Relaxed structures: Fm-3m Rh(100) on I4/mmm Sr3Ti2O7(001)

2 cells of Rh(100) on 1 of Sr3Ti2O7(001), with [010] along [010]; the film is strained by +2.7% and +2.7% in the plane and −2.3% along its normal. The learned potential PET-MAD placed the film on the substrate, for up to three pairs of terminations. DFT then relaxed up to 6 Å on each side of the interface, with the rest of the substrate held and the rest of the film rigid, and the same atoms of each slab alone.

The strained slab of Fm-3m Rh(100) alone (Rh14), relaxed in r2SCAN+rVV10:
14
Lattice="3.896 0 0 0 3.896 0 0 0 24" pbc="T T F"
Rh 0.005 0.002 6.544
Rh 1.953 1.95 6.544
Rh 1.952 0.002 8.303
Rh 0.004 1.95 8.303
Rh 0.004 0.002 10.157
Rh 1.952 1.95 10.157
Rh 1.953 0.002 11.999
Rh 0.005 1.95 11.999
Rh 0.004 0.003 13.85
Rh 1.952 1.951 13.85
Rh 1.951 0.001 15.703
Rh 0.003 1.949 15.703
Rh 0.005 0.001 17.441
Rh 1.953 1.949 17.441
